Relaxed surfaces of AuNb29N50 (Amm2)

Miller indices refer to the conventional cell with roughly a = 10.4 Å, b = 19.3 Å, c = 10.4 Å. A slab's termination, or an adsorbate's site, needn't be the most stable one. Unless it was free, the lattice is the bulk crystal's, which may come from another functional.

A (010) slab (2 Au, 100 N and 58 Nb atoms), relaxed in r2SCAN with the first 64 atoms held:
160
Lattice="10.3453 0 0 0 10.3701 0 0 0 32.2068" pbc="T T F"
Nb 3.085 0 13.187
N 7.609 0 13.171
N 4.677 1.354 13.196
N 2.017 1.863 13.159
Nb 6.519 1.978 13.203
Nb 3.807 3.221 13.188
N 8.345 3.374 13.2
N 5.659 3.821 13.186
N 2.756 5.185 13.168
Nb 7.248 5.185 13.186
N 5.659 6.549 13.186
N 8.345 6.996 13.2
Nb 3.807 7.15 13.188
Nb 6.519 8.392 13.203
N 2.017 8.507 13.159
N 4.677 9.017 13.196
N 2.188 0 15.025
Nb 8.278 0 15.129
N 9.854 1.365 15.103
N 7.17 1.809 15.115
Nb 1.345 2.002 15.082
Nb 8.985 3.216 15.116
N 3.197 3.394 15.113
N 0.472 3.841 15.052
Nb 2.087 5.185 15.147
N 7.933 5.185 15.122
N 0.472 6.529 15.052
N 3.197 6.976 15.113
Nb 8.985 7.154 15.116
Nb 1.345 8.368 15.082
N 7.17 8.562 15.115
N 9.854 9.005 15.103
Au 2.184 0 17.06
N 7.667 0 17.06
N 4.737 1.474 17.06
N 1.905 2.031 17.06
Nb 6.535 1.983 17.06
Nb 3.885 3.175 17.06
N 8.388 3.361 17.06
N 5.7 3.878 17.06
N 2.626 5.185 17.06
Nb 7.278 5.185 17.06
N 5.7 6.492 17.06
N 8.388 7.009 17.06
Nb 3.885 7.195 17.06
N 1.905 8.339 17.06
Nb 6.535 8.387 17.06
N 4.737 8.896 17.06
Nb 8.278 0 18.991
N 9.854 1.365 19.018
N 7.17 1.809 19.005
Nb 1.345 2.002 19.039
Nb 8.985 3.216 19.004
N 3.197 3.394 19.007
Nb 2.087 5.185 18.974
N 7.933 5.185 18.998
N 3.197 6.976 19.007
Nb 8.985 7.154 19.004
Nb 1.345 8.368 19.039
N 7.17 8.562 19.005
N 9.854 9.005 19.018
N 2.188 0 19.095
N 0.472 3.841 19.068
N 0.472 6.529 19.068
N 10.315 2.383 6.812
N 10.315 7.988 6.812
Au 7.091 0 6.915
N 7.188 2.023 7.221
N 7.188 8.347 7.221
N 2.342 0 7.3
N 3.055 3.383 7.291
N 3.055 6.987 7.291
Nb 1.693 1.896 7.399
Nb 8.661 3.232 7.431
N 7.967 5.185 7.388
Nb 8.661 7.138 7.431
Nb 1.693 8.474 7.399
Nb 2.314 5.185 7.648
N 0.245 4.599 8.21
N 0.245 5.771 8.21
Nb 6.618 1.826 9.189
Nb 6.618 8.544 9.189
N 4.664 1.346 9.261
N 1.902 1.817 9.302
Nb 3.894 3.155 9.317
N 8.332 3.259 9.317
N 5.658 3.83 9.309
Nb 7.181 5.185 9.322
N 5.658 6.54 9.309
N 8.332 7.112 9.317
Nb 3.894 7.215 9.317
N 1.902 8.553 9.302
N 4.664 9.024 9.261
Nb 3.085 0 9.361
N 2.833 5.185 9.369
N 7.384 0 9.522
N 2.478 0 11.236
N 3.206 3.381 11.212
N 7.91 5.185 11.213
N 3.206 6.989 11.212
Nb 8.234 0 11.314
N 9.859 1.359 11.285
N 7.177 1.88 11.27
Nb 1.322 2.023 11.283
Nb 8.936 3.167 11.305
N 0.48 3.828 11.26
N 0.48 6.542 11.26
Nb 8.936 7.203 11.305
Nb 1.322 8.347 11.283
N 7.177 8.491 11.27
N 9.859 9.011 11.285
Nb 2.086 5.185 11.351
Nb 3.094 0 20.856
N 4.684 1.352 20.863
Nb 6.515 1.981 20.867
Nb 3.81 3.208 20.875
N 5.655 3.817 20.889
Nb 7.237 5.185 20.863
N 5.655 6.553 20.889
Nb 3.81 7.162 20.875
Nb 6.515 8.389 20.867
N 4.684 9.019 20.863
N 7.619 0 20.969
N 2.002 1.852 21
N 8.365 3.385 20.965
N 2.74 5.185 20.987
N 8.365 6.985 20.965
N 2.002 8.518 21
N 2.56 0 22.824
N 7.114 1.861 22.834
N 7.798 5.185 22.832
N 7.114 8.509 22.834
Nb 8.3 0 22.896
N 3.246 3.338 22.861
Nb 2.071 5.185 22.914
N 3.246 7.032 22.861
N 9.845 1.38 22.962
Nb 1.381 1.968 22.968
Nb 8.98 3.227 22.952
N 0.512 3.811 22.977
N 0.512 6.559 22.977
Nb 8.98 7.143 22.952
Nb 1.381 8.402 22.968
N 9.845 8.99 22.962
Nb 3.188 0 24.618
Nb 6.639 1.932 24.65
Nb 7.182 5.185 24.625
Nb 6.639 8.438 24.65
Nb 3.725 3.257 24.671
Nb 3.725 7.113 24.671
N 7.451 0 24.753
N 2.17 1.76 24.834
N 8.2 3.419 24.821
N 2.917 5.185 24.785
N 8.2 6.951 24.821
N 2.17 8.61 24.834
N 4.782 1.352 24.881
N 5.589 3.831 24.888
N 5.589 6.539 24.888
N 4.782 9.018 24.881
